Relaxed surfaces of LaBi2O4I (P4/mmm)

Miller indices refer to the conventional cell with roughly a = 4.0 Å, c = 9.7 Å. A slab's termination, or an adsorbate's site, needn't be the most stable one. Unless it was free, the lattice is the bulk crystal's, which may come from another functional.

A (001) slab (8 Bi, 4 I, 4 La and 16 O atoms), relaxed in r2SCAN:
32
Lattice="5.6686 0 0 0 5.6686 0 0 0 35.2218" pbc="T T F"
I 0 0 8.008
Bi 2.834 0 10.167
Bi 0 2.834 10.167
O 1.432 1.432 11.217
O 4.236 1.432 11.217
O 1.432 4.236 11.217
O 4.236 4.236 11.217
La 0 0 12.708
La 2.834 2.834 12.738
O 1.413 1.413 14.229
O 4.256 1.413 14.229
O 1.413 4.256 14.229
O 4.256 4.256 14.229
Bi 2.834 0 15.275
Bi 0 2.834 15.275
I 0 0 17.619
I 2.834 2.834 17.603
Bi 2.834 0 19.947
Bi 0 2.834 19.947
O 1.421 1.421 20.993
O 4.247 1.421 20.993
O 1.421 4.247 20.993
O 4.247 4.247 20.993
La 0 0 22.484
La 2.834 2.834 22.514
O 1.402 1.402 24.005
O 4.266 1.402 24.005
O 1.402 4.266 24.005
O 4.266 4.266 24.005
Bi 2.834 0 25.054
Bi 0 2.834 25.054
I 2.834 2.834 27.214

A (001) slab (4 Bi, 2 I, 2 La and 8 O atoms), relaxed in r2SCAN with the first 6 atoms held:
16
Lattice="4.0083 0 0 0 4.0083 0 0 0 32.8792" pbc="T T F"
La 0 0 12.715
O 2.004 0 14.222
O 0 2.004 14.222
Bi 2.004 2.004 15.268
I 0 0 17.611
Bi 2.004 2.004 19.954
I 0 0 7.919
Bi 2.004 2.004 10.18
O 2.004 0 11.268
O 0 2.004 11.268
O 2.004 0 21.038
O 0 2.004 21.038
La 0 0 22.474
O 2.004 0 24.06
O 0 2.004 24.06
Bi 2.004 2.004 25.015
